Relaxed structures: amorphous SiO2/HfO2 with an oxide layer of 50% Nb and 50% Pa

Each slab has the added oxide between SiO2 below and HfO2 above. Learned potentials melted, quenched and relaxed it. DFT then relaxed only its middle, for up to 12 steps.

A slab (Hf24Nb4O116Pa4Si24), relaxed in r2SCAN:
172
Lattice="10.5 0 0 0 10.5 0 0 0 30" pbc="T T F"
O 6.755 5.609 5.42
O 3.919 6.022 5.41
O 9.316 6.219 5.427
O 10.026 8.776 5.426
O 8.464 3.611 5.594
O 1.366 6.71 5.593
O 8.96 0.891 5.809
Si 8.218 5.173 5.993
Si 10.4 7.28 5.994
O 2.693 2.35 6.107
Si 5.292 5.45 6.093
O 5.055 3.831 6.161
O 0.951 0.298 6.274
Si 9.948 10.167 6.277
Si 2.692 6.386 6.444
Si 8.991 2.382 6.513
O 4.995 1.237 6.801
Si 4.161 2.634 6.779
O 0.071 2.704 6.786
Si 1.38 1.749 6.872
O 3.12 7.67 7.338
O 5.299 9.043 7.413
O 2.547 5.173 7.537
O 5.401 6.365 7.46
O 8.339 5.241 7.612
O 10.437 7.407 7.625
O 9.418 9.768 7.775
Si 5.199 0.071 7.927
O 8.08 2.36 7.867
Si 4.609 7.704 7.996
O 3.86 3.095 8.301
O 1.715 1.569 8.436
O 6.625 0.3 8.635
Si 9.597 8.398 8.625
O 3.906 0.121 8.906
Si 3.162 4.442 8.865
O 8.208 7.57 8.894
Si 7.5 1.545 9.107
Si 8.342 5.941 9.053
Si 2.925 1.218 9.608
O 4.87 7.631 9.585
O 4.281 5.154 9.73
O 6.495 2.599 9.787
O 1.878 4.13 9.839
O 6.875 5.717 9.84
O 0.002 8.672 9.95
O 9.511 5.413 9.986
O 8.633 0.98 10.095
Si 5.39 6.208 10.243
O 3.98 2.217 10.477
O 0.098 2.415 10.921
O 2.223 0.679 10.994
Si 5.497 2.305 11.025
Si 1.133 3.636 11.205
O 2.046 7.449 11.258
Si 9.282 1.61 11.43
Si 0.55 8.135 11.39
Si 9.54 5.626 11.617
O 5.867 0.842 11.669
O 5.026 6.453 11.821
O 9.882 7.152 11.931
O 8.288 2.695 12.039
O 5.835 3.568 12.021
O 0.322 4.757 12.042
O 2.245 3.1 12.229
O 8.104 5.248 12.229
Si 2.409 1.498 12.445
O 9.4 0.435 12.536
Nb 3.496 7.37 12.518
Si 7.342 3.852 12.59
O 0.767 9.171 12.589
O 4.019 9.059 12.875
O 3.726 1.316 13.344
Nb 5.412 0.072 13.382
O 1.19 1.086 13.411
Si 0.122 10.38 13.459
O 2.683 6.511 13.912
O 6.538 9.328 14.075
O 7.342 3.821 14.178
O 6.064 1.591 14.305
O 10.429 9.965 15.002
O 9.319 2.332 15.31
O 1.356 4.159 15.33
O 10.248 6.514 15.29
O 5.126 7.192 15.27
O 4.842 4.094 15.43
O 4.567 10.386 15.404
Pa 4.526 2.095 15.674
Hf 1.715 6.19 15.677
Nb 7.856 3.475 15.929
Hf 5.845 8.841 15.988
O 1.669 1.397 16.089
O 7.357 5.466 16.082
O 1.857 8.182 16.076
Nb 0.443 2.838 16.171
O 7.864 8.57 16.339
Hf 5.277 5.703 16.605
Pa 1.158 9.88 16.838
O 6.689 2.399 16.861
O 9.382 4.227 16.905
Pa 9.007 6.599 16.866
O 3.277 6.012 17.098
O 3.61 2.748 17.418
O 9.899 0.666 17.722
O 0.717 6.001 17.724
O 5.905 7.48 17.689
O 6.289 10.299 17.746
O 9.945 8.514 17.811
O 3.23 9.846 17.814
Hf 8.304 9.884 17.857
O 0.822 3.135 18.036
O 6.105 4.763 18.267
Hf 2.431 6.507 18.867
O 1.562 0.839 19.124
Hf 2.592 2.678 19.091
O 8.852 5.939 19.06
O 1.51 8.386 19.125
Hf 6.103 1.067 19.434
Hf 10.489 4.58 19.362
O 8.033 8.535 19.401
O 8.074 0.714 19.503
O 4.037 1.274 19.545
O 2.4 4.645 19.508
O 3.938 7.77 19.508
O 8.901 3.315 19.585
Hf 6.033 7.952 19.582
Hf 10.015 1.34 19.808
Hf 7.172 4.526 19.83
Pa 3.053 9.819 19.793
Hf 10.025 8.056 19.928
O 6.19 2.854 20.384
O 0.602 6.357 20.411
O 5.6 9.837 20.378
O 0.743 2.876 20.489
O 6.298 6.275 20.513
O 0.046 9.904 20.5
O 4.452 1.108 22.119
O 9.703 1.113 22.116
O 4.456 4.609 22.119
O 9.706 4.614 22.118
O 4.458 8.114 22.122
O 9.71 8.106 22.119
O 1.727 1.108 22.312
O 6.977 1.109 22.315
O 1.731 4.609 22.314
O 6.981 4.61 22.313
O 1.736 8.108 22.313
O 6.983 8.107 22.314
Hf 0.613 2.859 22.599
Hf 5.863 2.859 22.602
Hf 0.615 6.359 22.603
Hf 5.867 6.358 22.603
Hf 0.616 9.857 22.599
Hf 5.864 9.857 22.603
Hf 3.199 1.107 23.701
Hf 8.448 1.109 23.7
Hf 3.199 4.606 23.703
Hf 8.45 4.609 23.702
Hf 3.202 8.107 23.704
Hf 8.452 8.107 23.703
O 2.05 2.856 24.129
O 4.49 2.858 24.071
O 7.3 2.86 24.13
O 9.74 2.861 24.069
O 2.052 6.358 24.132
O 4.493 6.356 24.072
O 7.303 6.358 24.132
O 9.744 6.358 24.074
O 2.051 9.856 24.128
O 4.493 9.859 24.076
O 7.302 9.857 24.129
O 9.742 9.861 24.067

A slab (Hf24Nb4O116Pa4Si24), relaxed in r2SCAN:
172
Lattice="10.5 0 0 0 10.5 0 0 0 30" pbc="T T F"
O 10.09 9.16 5.317
O 9.346 1.275 5.402
O 10.116 6.56 5.387
O 9.196 4.045 5.533
O 2.081 8.043 5.627
Si 0.441 7.893 5.899
O 7.469 5.895 6.067
Si 9.2 10.285 6.093
Si 9.087 5.543 6.178
O 4.703 9.292 6.217
O 7.614 9.796 6.19
Si 9.341 2.633 6.322
O 5.853 1.203 6.384
O 4.55 5.86 6.374
Si 3.198 8.731 6.699
Si 6.062 10.117 6.729
O 5.995 3.833 6.845
Si 6.083 5.442 6.841
O 0.166 2.857 7.224
Si 6.465 2.39 7.327
O 8.076 2.392 7.302
O 2.293 9.936 7.293
O 0.282 7.858 7.54
O 10.027 10.475 7.498
O 1.754 5.787 7.642
Si 3.392 6.002 7.575
O 9.614 5.577 7.755
O 3.493 7.612 7.852
Si 1.002 10.329 8.193
O 6.267 6.156 8.284
O 6.15 9.936 8.345
Si 0.398 6.431 8.351
O 3.85 4.76 8.545
O 1.461 1.271 8.774
O 6.029 2.026 8.844
Si 0.568 2.601 8.766
O 1.506 3.765 9.388
Si 6.376 0.593 9.531
O 0.965 9.332 9.476
O 9.777 2.412 9.739
Si 3.053 4.05 9.807
Si 6.524 6.236 9.873
O 0.137 6.475 9.916
O 7.907 0.573 10.087
O 7.939 7.016 10.216
O 3.706 2.652 10.3
O 3.064 10.488 10.427
O 6.687 4.741 10.491
O 5.232 6.902 10.604
Si 2.038 9.294 10.684
O 5.425 0.622 10.836
Si 8.861 1.655 10.836
O 2.791 7.858 10.806
O 3.116 5.223 10.924
Si 9.35 6.554 10.924
Si 3.909 1.211 11.054
Si 3.773 6.659 11.297
O 9.039 5.122 11.616
O 7.967 2.757 11.662
Si 7.611 4.335 11.762
O 9.874 7.572 12.046
O 1.18 9.566 12.026
O 9.694 1.047 12.092
O 3.503 1.371 12.6
O 1.232 3.065 12.902
O 3.921 6.668 12.913
Si 0.43 8.442 12.897
O 6.918 4.622 13.178
O 4.233 3.838 13.467
O 1.628 7.639 13.6
Pa 9.947 2.137 13.918
Nb 2.74 2.646 13.883
O 10.03 9.063 14.055
Si 3.09 7.308 14.16
O 4.185 8.456 14.663
Pa 5.774 3.701 14.804
O 7.573 2.562 14.864
O 1.413 1.51 14.953
O 4.446 1.764 15.11
O 7.679 7.271 15.111
O 10.335 3.537 15.181
O 8.983 0.527 15.33
Nb 8.623 9.021 15.31
O 6.741 9.544 15.254
O 2.647 3.79 15.529
O 2.726 6.44 15.472
Nb 5.877 7.713 15.503
O 5.209 5.839 15.745
Pa 3.857 0.129 16.389
Hf 1.242 2.829 16.739
Pa 7.696 1.509 16.856
O 6.122 3.24 16.924
Nb 3.43 5.596 17.029
O 9.231 8.86 16.966
O 2.527 9.284 16.951
O 5.441 8.215 17.175
O 2.599 1.478 17.272
O 9.586 2.472 17.314
O 5.846 0.438 17.376
O 2.402 4.234 17.933
O 3.098 6.979 18.18
O 4.783 5.255 18.418
O 0.095 5.192 18.623
O 7.879 10.435 18.72
O 7.596 2.479 18.84
O 0.559 7.762 18.804
O 0.593 10.275 18.842
O 7.643 4.967 18.889
O 7.635 7.887 18.875
Hf 6.097 9.225 18.884
O 4.08 10.022 18.915
O 0.964 2.722 18.992
Hf 2.204 8.918 18.995
Hf 5.923 3.675 19.074
Hf 9.371 3.745 19.102
Hf 9.427 8.89 19.114
O 3.992 2.796 19.169
Si 2.448 3.373 19.514
O 5.577 7.534 20.126
Hf 0.532 6.278 20.22
Hf 4.079 6.275 20.209
Hf 7.535 6.383 20.281
Hf 4.146 1.034 20.375
Hf 0.657 1.052 20.369
Hf 7.702 1.106 20.419
O 9.443 2.192 20.512
O 2.404 4.734 20.504
O 2.417 7.397 20.52
O 5.901 2.152 20.556
O 9.339 7.398 20.574
O 5.998 10.166 20.716
O 2.403 2.164 20.759
O 9.379 4.878 20.838
O 5.805 4.952 20.76
O 2.342 10.148 20.763
O 9.363 10.144 20.803
O 0.619 0.767 22.432
O 4.131 0.762 22.437
O 7.631 0.767 22.434
O 0.614 6.015 22.429
O 4.13 6.012 22.431
O 7.618 6.018 22.432
O 0.62 3.491 22.623
O 4.123 3.486 22.621
O 7.62 3.491 22.625
O 0.625 8.742 22.619
O 4.128 8.739 22.624
O 7.626 8.74 22.629
Hf 2.371 4.605 22.91
Hf 5.871 4.609 22.915
Hf 9.369 4.61 22.913
Hf 2.376 9.858 22.916
Hf 5.878 9.857 22.918
Hf 9.376 9.862 22.916
Hf 0.62 2.025 24.014
Hf 4.124 2.024 24.016
Hf 7.623 2.024 24.015
Hf 0.622 7.275 24.009
Hf 4.125 7.272 24.013
Hf 7.624 7.272 24.017
O 2.373 0.733 24.383
O 5.879 0.734 24.387
O 9.376 0.734 24.39
O 2.372 3.174 24.441
O 5.869 3.175 24.444
O 9.37 3.176 24.442
O 2.372 5.982 24.375
O 5.873 5.982 24.389
O 9.369 5.983 24.385
O 2.373 8.422 24.441
O 5.873 8.424 24.446
O 9.378 8.425 24.442

A slab (Hf24Nb4O116Pa4Si24), relaxed in r2SCAN:
172
Lattice="10.5 0 0 0 10.5 0 0 0 30" pbc="T T F"
O 8.869 8.301 5.388
O 10.175 5.834 5.509
O 0.759 0.532 5.645
O 6.502 7.397 5.635
O 6.655 10.052 5.638
O 0.396 3.266 5.691
O 6.299 2.237 5.774
O 8.28 4 5.789
O 0.887 8.255 5.949
Si 7.415 8.677 6.032
Si 10.03 7.358 6.075
Si 9.808 4.388 6.183
O 5.803 4.938 6.187
Si 6.811 3.659 6.381
Si 0.844 1.93 6.496
Si 6.358 0.833 6.619
Si 0.954 9.727 6.631
Si 6.037 6.415 6.83
O 2.39 1.992 7.059
O 4.859 0.7 7.335
O 2.43 9.941 7.299
O 7.738 0.859 7.517
O 4.779 7.23 7.472
O 9.678 7.114 7.639
O 10.222 1.77 7.695
O 7.6 8.695 7.674
O 10.159 9.803 7.653
Si 3.263 0.778 7.769
O 9.866 4.404 7.798
O 6.827 3.411 7.977
O 7.197 6.24 7.989
Si 9.21 0.554 8.164
Si 8.287 7.394 8.407
O 2.878 5.903 8.539
O 4.265 3.652 8.796
Si 3.914 7.117 8.815
O 1.565 3.651 9.066
Si 5.729 4.319 9.061
Si 0.034 4.189 9.247
Si 2.953 4.454 9.285
O 3.209 0.917 9.36
O 5.189 5.901 9.461
O 3.395 8.441 9.479
O 9.23 0.599 9.774
O 9.56 3.238 10.124
O 0.283 5.576 10.097
O 8.264 7.411 10.068
O 6.247 3.716 10.438
Si 9.101 1.826 10.847
O 3.187 4.682 10.87
Si 3.391 0.987 10.958
O 1.246 7.947 11.009
Si 2.786 8.498 11.014
O 4.907 1.476 11.313
O 7.554 1.706 11.297
Si 0.595 6.49 11.406
Si 6.167 2.482 11.465
O 3.097 9.973 11.522
O 2.288 1.948 11.609
Si 8.157 7.005 11.696
O 3.665 7.333 11.711
Si 3.324 5.783 12.036
O 7.117 5.779 12.02
O 9.675 6.605 12.143
O 10.01 1.779 12.166
O 1.704 5.802 12.433
O 7.782 8.162 12.783
O 6.137 3.296 12.868
Si 6.13 4.928 13.024
O 4.549 5.339 12.956
Pa 1.096 2.873 13.131
O 3.076 2.941 13.983
O 7.697 0.046 14.403
O 0.546 4.444 14.45
O 5.6 8.868 14.469
O 2.781 9.313 14.482
O 6.507 5.103 14.556
Nb 7.374 8.695 14.597
O 0.577 1.735 14.739
O 5.506 1.443 15.618
O 7.987 3.175 15.578
O 3.224 5.19 15.603
O 1.186 7.277 15.594
Si 1.788 8.779 15.646
Pa 4.111 3.34 15.694
O 7.81 6.914 15.655
Hf 4.283 10.074 15.683
Hf 1.218 5.338 16.042
O 0.653 9.849 16.114
O 3.048 1.163 16.163
Pa 7.632 1.28 16.163
Nb 7.631 5.112 16.166
O 8.492 9.29 16.33
Hf 1.087 1.399 16.589
O 5.893 4.279 16.823
O 9.512 4.856 16.793
O 2.941 8.946 16.846
O 2.092 3.456 16.876
O 5.796 9.43 16.92
O 9.53 1.158 17.139
Pa 9.521 9.42 18.076
O 1.081 5.395 18.321
O 7.434 0.265 18.382
O 4.153 2.833 18.418
O 7.688 2.893 18.439
O 7.553 5.446 18.369
O 0.803 8.153 18.428
O 1.121 0.26 18.453
O 7.626 8.231 18.546
O 4.237 0.062 18.605
O 0.623 2.848 18.594
Hf 9.419 3.996 18.722
O 4.081 5.248 18.662
O 4.345 8.085 18.691
Hf 5.899 4.04 18.85
Nb 5.954 9.232 18.791
Nb 2.496 3.948 18.875
Hf 2.574 9.207 18.865
Hf 4.209 1.381 20.038
Hf 7.705 1.433 20.017
Hf 0.726 6.686 19.954
Hf 7.763 6.743 20
Hf 0.633 1.391 20.077
Hf 4.267 6.655 20.095
O 9.504 7.743 20.113
O 9.491 0.016 20.226
O 5.937 2.503 20.244
O 2.457 2.552 20.226
O 9.393 2.543 20.304
O 9.51 5.225 20.323
O 2.472 7.712 20.309
O 6.029 7.778 20.341
O 2.478 0.004 20.54
O 2.35 5.135 20.492
O 5.984 5.252 20.489
O 5.993 10.447 20.459
O 0.712 1.096 22.136
O 4.216 1.091 22.136
O 7.72 1.095 22.14
O 0.716 6.347 22.148
O 4.218 6.342 22.145
O 7.723 6.344 22.144
O 0.719 3.82 22.344
O 4.215 3.815 22.334
O 7.721 3.818 22.339
O 0.72 9.067 22.336
O 4.221 9.065 22.33
O 7.724 9.067 22.334
Hf 2.469 4.934 22.632
Hf 5.968 4.933 22.625
Hf 9.47 4.936 22.633
Hf 2.47 10.182 22.616
Hf 5.972 10.182 22.619
Hf 9.471 10.186 22.622
Hf 0.717 2.344 23.726
Hf 4.216 2.344 23.721
Hf 7.718 2.347 23.726
Hf 0.721 7.6 23.731
Hf 4.222 7.598 23.726
Hf 7.723 7.598 23.727
O 2.466 1.051 24.087
O 5.967 1.051 24.092
O 9.468 1.054 24.097
O 5.965 3.493 24.149
O 2.47 6.305 24.102
O 5.973 6.303 24.097
O 9.47 6.306 24.106
O 2.473 8.748 24.149
O 5.971 8.745 24.148
O 2.47 3.493 24.159
O 9.467 3.495 24.158
O 9.472 8.749 24.154

A slab (Hf24Nb4O116Pa4Si24), relaxed in r2SCAN:
172
Lattice="10.5 0 0 0 10.5 0 0 0 30" pbc="T T F"
O 4.819 0.511 5.372
O 2.461 5.691 5.535
O 5.513 8.206 5.524
O 1.726 8.403 5.639
O 7.354 10.024 5.64
O 10.147 10.12 5.612
O 2.208 0.648 5.7
O 3.628 3.132 5.726
O 5.112 5.533 5.712
O 7.657 6.452 5.677
O 10.402 6.494 5.906
Si 3.611 1.467 6.048
Si 5.764 9.775 5.967
Si 3.704 4.766 6.138
Si 6.106 6.777 6.116
Si 1.202 9.896 6.118
Si 1.471 6.856 6.173
Si 8.765 9.824 6.456
Si 8.962 6.721 6.648
O 8.879 8.307 7.053
O 8.666 0.412 7.646
O 3.866 1.414 7.649
O 5.441 9.821 7.574
O 6.324 6.992 7.721
O 1.096 9.805 7.723
O 8.414 3.063 7.794
O 3.632 4.993 7.759
O 1.766 6.825 7.782
O 8.94 5.704 7.927
Si 7.987 1.631 8.443
Si 5.03 0.634 8.466
O 6.371 1.542 8.516
Si 3.048 6.274 8.604
Si 8.961 4.293 8.724
O 4.09 7.516 8.802
O 0.04 3.918 9.085
Si 6.904 6.206 9.136
O 0.91 1.306 9.242
Si 0.952 10.203 9.258
O 7.718 4.784 9.65
O 7.808 7.43 9.755
O 4.568 10.279 9.756
O 5.566 5.811 9.9
Si 3.713 8.847 9.852
O 2.173 9.345 9.897
O 10.062 9.628 9.943
O 8.303 1.569 10.046
Si 0.88 2.743 10.068
O 3.02 5.745 10.165
O 2.222 3.257 10.57
Si 4.418 5.316 10.914
Pa 8.317 9.047 10.928
O 4.7 3.776 11.339
O 10.382 2.219 11.352
O 3.982 8.453 11.394
Si 8.803 2.075 11.516
O 6.539 8.402 11.87
O 8.403 3.418 12.334
O 4.764 6.204 12.258
Si 5.079 7.787 12.35
O 8.16 0.812 12.443
O 9.453 8.364 12.42
O 5.74 1.733 12.7
Si 4.581 2.883 12.671
O 3.207 2.04 12.898
Si 6.939 1.111 13.582
O 1.023 3.521 13.566
O 4.715 3.936 13.913
O 5.016 8.187 13.931
Si 2.06 2.323 13.966
Pa 9.625 4.093 14.032
O 0.014 6.117 14.19
O 1.17 0.999 14.311
Hf 9.714 8.316 14.421
O 6.558 10.243 14.364
O 7.653 7.77 14.479
O 7.428 2.212 14.655
Si 6.31 8.687 14.788
O 9.416 10.242 14.871
O 1.173 8.5 14.98
O 2.932 5.958 15.262
Si 10.405 0.912 15.356
O 2.715 2.858 15.356
O 8.334 4.857 15.449
O 9.788 2.404 15.518
Nb 4.272 4.625 15.64
Nb 1.136 6.327 15.813
O 5.959 5.282 16.148
O 5.219 2.696 16.225
O 9.513 7.3 16.226
O 3.435 0.365 16.421
Hf 7.602 6.684 16.415
O 6.19 8.242 16.351
Pa 7.285 3.096 16.636
Hf 2.017 9.468 16.558
O 0.68 4.81 16.667
O 0.58 0.384 16.778
Nb 3.484 2.156 17.09
O 3.485 4.159 17.275
O 1.556 7.562 17.252
O 7.23 1.59 18.218
O 7.91 4.105 18.215
O 7.364 6.709 18.417
O 2.087 2.24 18.509
O 4.603 1.955 18.625
O 10.056 2.418 18.649
O 2.027 9.635 18.607
O 9.925 5.909 18.726
O 4.746 6.247 18.68
O 4.619 9.257 18.745
O 7.116 9.316 18.916
O 10.018 9.321 18.85
Hf 0.527 0.631 19.044
Hf 0.619 4.236 18.961
O 1.92 5.835 19.098
Hf 0.562 7.531 19.147
Hf 5.823 0.398 19.175
Nb 5.739 7.693 19.19
Pa 8.347 2.54 20.112
Hf 8.353 5.861 20.128
Hf 3.288 2.385 20.331
Hf 3.484 5.764 20.296
Hf 8.546 9.328 20.311
Hf 3.179 9.389 20.325
O 9.534 0.667 20.447
O 4.343 4.025 20.465
O 9.663 4.215 20.455
O 4.348 0.548 20.635
O 9.501 7.542 20.567
O 1.754 0.622 20.696
O 1.751 3.844 20.661
O 7.127 4.185 20.744
O 4.379 7.671 20.684
O 1.752 7.851 20.729
O 7.013 0.67 20.756
O 6.954 7.503 20.75
O 2.924 2.364 22.395
O 8.176 2.364 22.413
O 2.919 5.862 22.394
O 8.171 5.868 22.412
O 2.925 9.377 22.396
O 8.18 9.374 22.413
O 0.394 2.364 22.599
O 5.65 2.366 22.605
O 0.391 5.863 22.595
O 5.646 5.868 22.598
O 0.397 9.366 22.6
O 5.651 9.369 22.604
Hf 1.511 0.616 22.881
Hf 6.766 0.617 22.898
Hf 1.507 4.114 22.878
Hf 6.761 4.117 22.895
Hf 1.506 7.615 22.877
Hf 6.761 7.617 22.895
Hf 4.171 2.365 23.985
Hf 9.428 2.362 23.995
Hf 4.17 5.865 23.983
Hf 9.425 5.862 23.994
Hf 4.173 9.369 23.983
Hf 9.43 9.364 23.995
O 2.877 7.618 24.346
O 0.077 0.613 24.416
O 2.88 0.621 24.356
O 5.32 0.616 24.417
O 8.134 0.616 24.374
O 0.073 4.113 24.413
O 2.877 4.117 24.352
O 5.316 4.119 24.413
O 8.13 4.115 24.369
O 0.073 7.61 24.411
O 5.316 7.616 24.414
O 8.131 7.617 24.369

A slab (Hf24Nb4O116Pa4Si24), relaxed in r2SCAN:
172
Lattice="10.5 0 0 0 10.5 0 0 0 30" pbc="T T F"
O 3.666 2.724 5.449
O 3.032 5.545 5.372
O 1.016 7.548 5.407
O 10.329 9.98 5.597
O 8.821 7.913 5.673
O 4.324 0.111 5.833
O 6.169 8.656 5.797
O 1.853 0.997 5.98
O 6.963 6.157 6.037
O 3.54 8.05 6.035
O 9.912 2.078 6.093
Si 3.625 4.202 6.138
Si 2.386 6.914 6.054
Si 10.304 8.427 6.075
Si 3.38 1.358 6.3
Si 7.364 7.682 6.341
Si 0.332 0.782 6.416
Si 4.714 9.126 6.378
O 7.902 3.769 6.525
O 5.187 4.408 6.506
O 10.488 4.592 6.817
Si 6.7 4.818 6.883
Si 9.413 3.357 6.961
O 2.556 3.998 7.362
O 1.871 6.428 7.538
O 10.494 8.426 7.706
Si 1.29 4.928 7.774
O 3.558 1.579 7.907
O 7.48 7.823 7.94
O 0.295 0.471 8.019
O 4.841 9.188 7.979
O 9.469 2.91 8.521
O 6.757 5.049 8.494
Si 10.331 9.633 8.795
O 8.731 9.87 9.03
O 4.723 3.605 9.121
Si 4.319 2.068 9.246
O 5.567 1.006 9.335
O 0.95 4.409 9.272
Si 7.82 8.561 9.321
Si 5.246 9.906 9.346
Si 0.03 3.135 9.711
Si 5.683 4.779 9.76
O 6.458 9.075 10.023
O 0.869 1.785 10.15
O 3.868 9.759 10.149
O 4.796 6.134 10.192
O 0.428 9.13 10.2
O 8.721 7.59 10.257
O 3.405 1.997 10.597
O 9.837 3.59 11.106
Si 10.087 7.986 11.053
O 6.197 4.224 11.206
O 0.562 6.698 11.189
Si 2.026 1.526 11.277
Si 4.299 6.554 11.715
Si 3.695 9.668 11.734
O 2.327 0.069 11.975
O 2.888 5.766 11.987
O 3.797 8.082 12.018
O 1.473 2.551 12.468
Si 0.069 3.47 12.523
Si 1.414 6.205 12.472
O 9.704 8.52 12.503
O 4.945 10.361 12.504
O 5.498 6.092 12.73
Si 5.795 4.281 12.912
O 5.97 2.561 13.039
O 0.717 4.838 13.087
O 7.603 0.656 13.507
O 9.547 2.908 13.613
O 4.265 4.148 13.583
O 10.38 0.158 13.702
O 1.319 7.255 13.69
Nb 5.657 0.968 13.851
O 6.874 4.642 14.114
O 3.836 1.659 14.296
Nb 9.156 1.215 14.387
O 8.437 7.07 14.394
Pa 10.267 8.461 14.539
Pa 2.691 3.367 14.576
O 5.539 7.894 14.639
Nb 6.788 6.45 14.766
O 1.315 1.896 15.29
O 4.409 10.067 15.261
O 8.595 9.692 15.453
O 2.176 5.16 15.566
O 1.375 9.607 15.608
O 6.442 1.078 15.774
Si 4.858 8.648 15.89
Pa 2.621 0.505 16.315
O 9.205 1.412 16.345
O 10.345 7.361 16.468
O 6.67 6.455 16.606
O 3.616 7.939 16.612
O 3.306 2.582 16.675
O 9.981 4.116 16.657
Nb 7.576 0.027 16.761
Hf 0.776 5.588 16.765
O 6.129 9.092 16.95
Pa 9.984 2.678 18.133
O 1.461 1.469 18.229
O 3.745 9.957 18.204
O 7.737 1.223 18.31
O 1.419 4.157 18.34
O 8.402 9.218 18.286
O 8.584 6.589 18.412
O 1.349 6.713 18.386
Hf 6.814 7.614 18.386
O 1.192 9.26 18.49
O 4.837 1.628 18.588
O 8.149 3.803 18.571
O 4.836 4.151 18.633
Hf 3.041 8.041 18.608
O 4.873 7.163 18.726
Hf 3.15 2.82 18.767
Hf 10.11 7.938 18.763
Hf 6.421 2.757 19.061
O 9.931 1.188 19.757
Hf 1.291 0.137 19.949
Hf 8.147 0.003 20.019
Hf 4.658 0.121 19.963
Hf 8.432 5.288 20.009
Hf 1.362 5.356 20.066
Hf 4.838 5.569 20.06
O 6.732 6.455 20.114
O 6.457 9.232 20.096
O 3.017 6.537 20.21
O 2.961 1.321 20.257
O 10.102 3.942 20.331
O 10.16 6.53 20.281
O 9.934 9.224 20.44
O 6.533 1.286 20.466
O 2.983 3.992 20.476
O 3.033 9.221 20.459
O 6.544 4.033 20.568
O 1.264 5.1 22.121
O 4.774 5.099 22.117
O 8.27 5.098 22.12
O 8.278 10.348 22.124
O 1.268 10.352 22.12
O 4.775 10.354 22.115
O 1.268 2.575 22.309
O 4.771 2.578 22.31
O 8.269 2.571 22.31
O 1.272 7.827 22.312
O 4.776 7.829 22.3
O 8.278 7.824 22.312
Hf 3.019 3.695 22.602
Hf 6.522 3.696 22.604
Hf 10.018 3.694 22.602
Hf 3.025 8.947 22.598
Hf 6.529 8.947 22.599
Hf 10.025 8.947 22.61
Hf 1.271 1.111 23.701
Hf 4.772 1.112 23.699
Hf 8.271 1.11 23.705
Hf 1.269 6.361 23.701
Hf 4.772 6.364 23.694
Hf 8.271 6.359 23.702
O 3.02 2.263 24.129
O 6.52 2.264 24.134
O 10.019 2.262 24.13
O 3.02 5.075 24.067
O 6.523 5.073 24.073
O 10.019 5.07 24.073
O 3.026 7.514 24.123
O 6.52 7.515 24.124
O 10.022 7.512 24.137
O 3.027 10.323 24.066
O 6.523 10.323 24.068
O 10.026 10.322 24.081
